Relaxed structures: P63/mmc AuSn(0001) on P-3m1 Ti2O(0001)

4 cells of AuSn(0001) on 9 of Ti2O(0001), with [1-210] along [11-20]; the film is strained by +2.0% and +2.0% in the plane and −1.1% along its normal. The learned potential PET-MAD placed the film on the substrate, for up to three pairs of terminations. DFT then relaxed up to 6 Å on each side of the interface, with the rest of the substrate held and the rest of the film rigid, and the same atoms of each slab alone.

The interface (20 Au, 27 O, 20 Sn and 54 Ti atoms), relaxed in r2SCAN+rVV10:
121
Lattice="8.8444 0 0 -4.4222 7.6595 0 0 0 40.32" pbc="T T F"
O -0.001 0.003 6.699
O 2.947 0.003 6.699
O 5.895 0.003 6.699
O -1.475 2.556 6.699
O 1.473 2.556 6.699
O 4.421 2.556 6.699
O -2.949 5.109 6.699
O -0.001 5.109 6.699
O 2.947 5.109 6.699
Ti -0.001 1.705 7.585
Ti 2.947 1.705 7.585
Ti 5.895 1.705 7.585
Ti -1.475 4.258 7.585
Ti 1.473 4.258 7.585
Ti 4.421 4.258 7.585
Ti -2.949 6.811 7.585
Ti -0.001 6.811 7.585
Ti 2.947 6.811 7.585
Ti 1.475 0.85 9.934
Ti 4.423 0.85 9.934
Ti 7.371 0.85 9.934
Ti 0 3.403 9.934
Ti 2.949 3.403 9.934
Ti 5.897 3.403 9.934
Ti -1.474 5.956 9.934
Ti 1.474 5.956 9.934
Ti 4.423 5.956 9.934
O 0 0 11.197
O 2.948 0 11.197
O 5.896 0 11.197
O -1.474 2.553 11.197
O 1.474 2.553 11.197
O 4.422 2.553 11.197
O -2.948 5.106 11.197
O 0 5.106 11.197
O 2.948 5.106 11.197
Ti 0 1.702 12.494
Ti 2.948 1.702 12.494
Ti 5.896 1.702 12.494
Ti -1.474 4.255 12.494
Ti 1.474 4.255 12.494
Ti 4.422 4.255 12.494
Ti -2.948 6.808 12.494
Ti 0 6.808 12.494
Ti 2.948 6.808 12.494
Ti 1.478 0.849 14.715
Ti 4.427 0.854 14.718
Ti 7.371 0.851 14.716
Ti -0.002 3.405 14.715
Ti 2.951 3.403 14.714
Ti 5.897 3.406 14.716
Ti -1.472 5.961 14.716
Ti 1.473 5.961 14.716
Ti 4.425 5.957 14.715
O 2.953 0.007 16.023
O 5.902 0.008 16.018
O 1.475 2.545 16
O -1.477 2.563 16.008
O 4.428 2.556 16.018
O -0.014 5.128 16.009
O 2.94 5.108 16.007
O 5.885 5.116 16.021
O 4.426 7.646 16.014
Ti -0.002 1.688 17.289
Ti 2.949 1.716 17.328
Ti 5.924 1.73 17.336
Ti 1.44 4.246 17.278
Ti -1.494 4.294 17.325
Ti 4.389 4.258 17.326
Ti -2.934 6.81 17.343
Ti 0.009 6.84 17.337
Ti 2.947 6.792 17.324
Ti -0.104 3.336 19.436
Ti 7.382 0.761 19.521
Ti 1.466 0.881 19.519
Ti 4.435 0.947 19.535
Ti 2.83 3.456 19.523
Ti 5.834 3.468 19.507
Ti 1.443 5.866 19.498
Ti 4.495 5.99 19.52
Ti -1.371 6.008 19.599
Au 7.09 2.417 21.667
Au 3.144 5.361 21.737
Au 2.877 0.219 21.793
Au -2.719 5.21 21.757
Sn 1.276 7.479 21.929
Sn 4.181 2.792 21.998
Sn 0.566 4.173 21.975
Sn 0.123 0.25 22.064
Sn -0.607 6.085 24.139
Sn 1.638 2.205 24.191
Sn 6.049 2.289 24.363
Sn 3.804 6.005 24.398
Au 3.805 0.96 25.392
Au 8.253 0.966 25.395
Au 1.529 4.796 25.418
Au -2.785 4.86 25.39
Sn -0.624 3.554 26.826
Sn 3.799 3.554 26.826
Sn -2.834 7.384 26.826
Sn 1.588 7.384 26.826
Au 3.799 1.001 28.207
Au 8.221 1.001 28.207
Au 1.588 4.831 28.207
Au 6.01 4.831 28.207
Sn 1.587 2.283 29.642
Sn 6.009 2.283 29.642
Sn -0.624 6.113 29.642
Sn 3.798 6.113 29.642
Au 3.795 1.01 30.966
Au 8.218 1.01 30.966
Au 1.584 4.84 30.966
Au 6.007 4.84 30.966
Sn -0.615 3.546 32.609
Sn 3.807 3.546 32.609
Sn -2.827 7.376 32.609
Sn 1.596 7.376 32.609
Au 3.812 0.988 33.723
Au 8.234 0.988 33.723
Au 1.601 4.818 33.723
Au 6.023 4.818 33.723

The strained slab of P63/mmc AuSn(0001) alone (20 Au and 20 Sn atoms), relaxed in r2SCAN+rVV10:
40
Lattice="8.8444 0 0 -4.4222 7.6595 0 0 0 25.6" pbc="T T F"
Sn -0.605 3.556 6.754
Sn 3.817 3.556 6.754
Sn -2.817 7.386 6.754
Sn 1.606 7.386 6.754
Au 3.821 1.001 7.812
Au 8.243 1.001 7.812
Au 1.61 4.831 7.812
Au 6.032 4.831 7.812
Sn 1.593 2.286 9.201
Sn 6.015 2.285 9.201
Sn -0.618 6.115 9.201
Sn 3.804 6.115 9.201
Au 3.757 1.032 10.632
Au 8.179 1.032 10.632
Au 1.546 4.861 10.632
Au 5.968 4.861 10.632
Sn -0.648 3.574 12.005
Sn 3.774 3.574 12.005
Sn -2.859 7.403 12.005
Sn 1.563 7.403 12.005
Au 3.774 1.02 13.386
Au 8.196 1.02 13.386
Au 1.563 4.85 13.386
Au 5.985 4.85 13.386
Sn 1.562 2.302 14.821
Sn 5.984 2.302 14.821
Sn -0.649 6.132 14.821
Sn 3.773 6.132 14.821
Au 3.771 1.03 16.144
Au 8.193 1.03 16.144
Au 1.56 4.859 16.144
Au 5.982 4.859 16.144
Sn -0.64 3.566 17.787
Sn 3.782 3.566 17.787
Sn -2.851 7.395 17.787
Sn 1.571 7.395 17.787
Au 3.787 1.008 18.902
Au 8.209 1.008 18.902
Au 1.576 4.837 18.902
Au 5.998 4.837 18.902

The interface (20 Au, 27 O, 20 Sn and 54 Ti atoms), relaxed in r2SCAN+rVV10:
121
Lattice="8.8444 0 0 -4.4222 7.6595 0 0 0 40.32" pbc="T T F"
O -0.001 0.003 6.94
O 2.947 0.003 6.94
O 5.895 0.003 6.94
O -1.475 2.556 6.94
O 1.473 2.556 6.94
O 4.421 2.556 6.94
O -2.949 5.109 6.94
O -0.001 5.109 6.94
O 2.947 5.109 6.94
Ti -0.001 1.705 7.826
Ti 2.947 1.705 7.826
Ti 5.895 1.705 7.826
Ti -1.475 4.258 7.826
Ti 1.473 4.258 7.826
Ti 4.421 4.258 7.826
Ti -2.949 6.811 7.826
Ti -0.001 6.811 7.826
Ti 2.947 6.811 7.826
Ti 1.475 0.85 10.175
Ti 4.423 0.85 10.175
Ti 7.371 0.85 10.175
Ti 0 3.403 10.175
Ti 2.949 3.403 10.175
Ti 5.897 3.403 10.175
Ti -1.474 5.956 10.175
Ti 1.474 5.956 10.175
Ti 4.423 5.956 10.175
O 0 0 11.437
O 2.948 0 11.437
O 5.896 0 11.437
O -1.474 2.553 11.437
O 1.474 2.553 11.437
O 4.422 2.553 11.437
O -2.948 5.106 11.437
O 0 5.106 11.437
O 2.948 5.106 11.437
Ti 0 1.702 12.734
Ti 2.948 1.702 12.734
Ti 5.896 1.702 12.734
Ti -1.474 4.255 12.734
Ti 1.474 4.255 12.734
Ti 4.422 4.255 12.734
Ti -2.948 6.808 12.734
Ti 0 6.808 12.734
Ti 2.948 6.808 12.734
Ti 1.481 0.849 14.956
Ti 4.427 0.85 14.955
Ti 7.382 0.853 14.958
Ti 0.013 3.41 14.959
Ti 2.955 3.405 14.958
Ti 5.902 3.403 14.959
Ti -1.469 5.953 14.957
Ti 1.484 5.957 14.957
Ti 4.427 5.951 14.959
O 5.903 0.008 16.249
O -1.483 7.64 16.243
O 0.008 0.005 16.255
O 4.422 2.547 16.256
O -1.458 2.552 16.253
O 1.489 2.583 16.261
O 0.02 5.106 16.259
O 2.964 5.104 16.271
O 5.882 5.088 16.261
Ti 2.924 1.668 17.537
Ti -1.473 4.242 17.54
Ti 0.004 6.81 17.538
Ti 0.051 1.741 17.564
Ti 5.917 1.709 17.562
Ti 4.421 4.188 17.611
Ti 1.518 4.327 17.623
Ti -2.979 6.767 17.561
Ti 2.951 6.844 17.558
Ti 4.43 0.942 19.682
Ti 7.474 0.943 19.741
Ti 0.042 3.527 19.735
Ti 4.228 5.841 19.73
Ti -1.414 6.01 19.7
Ti 1.441 0.687 19.776
Ti 2.849 3.225 19.805
Ti 5.999 3.471 19.891
Ti 1.453 6.175 19.903
Au -3.017 5.939 21.822
Au 5.869 1.394 21.916
Au 0.358 2.001 21.882
Au 2.127 4.543 21.998
Sn 3.161 0.443 22.212
Sn -0.566 4.84 22.281
Sn 3.264 7.055 22.259
Sn 4.638 3.671 22.688
Au 0.789 6.832 23.817
Au 2.37 2.526 23.923
Au -1.471 2.828 23.915
Au -3.579 7.582 24.021
Sn 0.77 4.256 25.321
Sn 7.365 0.425 25.412
Sn 5.258 4.236 25.544
Sn 3.119 0.369 25.551
Au -1.373 2.944 26.697
Au 3.049 2.944 26.697
Au -3.584 6.774 26.697
Au 0.838 6.774 26.697
Sn 0.838 1.668 28.077
Sn 5.26 1.668 28.077
Sn -1.373 5.497 28.077
Sn 3.049 5.497 28.077
Au -1.373 2.939 29.467
Au 3.049 2.939 29.467
Au -3.584 6.769 29.467
Au 0.838 6.769 29.467
Sn 3.049 0.386 30.866
Sn 7.471 0.386 30.866
Sn 0.837 4.216 30.866
Sn 5.26 4.216 30.866
Au -1.375 2.939 32.307
Au 3.047 2.939 32.307
Au -3.587 6.769 32.307
Au 0.836 6.769 32.307
Sn 0.835 1.661 33.383
Sn 5.257 1.661 33.383
Sn -1.376 5.491 33.383
Sn 3.046 5.491 33.383

The strained slab of P63/mmc AuSn(0001) alone (20 Au and 20 Sn atoms), relaxed in r2SCAN+rVV10:
40
Lattice="8.8444 0 0 -4.4222 7.6595 0 0 0 25.6" pbc="T T F"
Sn 7.695 0.417 7.065
Sn 3.214 0.484 7.102
Sn 5.146 4.218 7.086
Sn 0.682 4.34 7.095
Au 5.475 1.683 7.939
Au 0.995 1.804 7.924
Au -1.587 5.617 7.91
Au 2.917 5.55 7.913
Au 3.221 3.01 9.103
Au -1.256 3.079 9.1
Au 0.686 6.808 9.101
Au -3.764 6.918 9.112
Sn 3.014 0.465 10.447
Sn 7.397 0.502 10.432
Sn 0.935 4.286 10.442
Sn 5.347 4.327 10.439
Au -1.339 3.021 11.875
Au 3.084 3.021 11.875
Au -3.55 6.851 11.875
Au 0.873 6.851 11.875
Sn 0.873 1.745 13.256
Sn 5.295 1.745 13.256
Sn -1.339 5.575 13.256
Sn 3.084 5.575 13.256
Au -1.339 3.017 14.645
Au 3.084 3.017 14.645
Au -3.55 6.846 14.645
Au 0.873 6.846 14.645
Sn 3.083 0.463 16.044
Sn 7.505 0.463 16.044
Sn 0.872 4.293 16.044
Sn 5.294 4.293 16.044
Au -1.341 3.016 17.485
Au 3.081 3.016 17.485
Au -3.552 6.846 17.485
Au 0.87 6.846 17.485
Sn 0.87 1.739 18.561
Sn 5.292 1.739 18.561
Sn -1.341 5.569 18.561
Sn 3.081 5.569 18.561
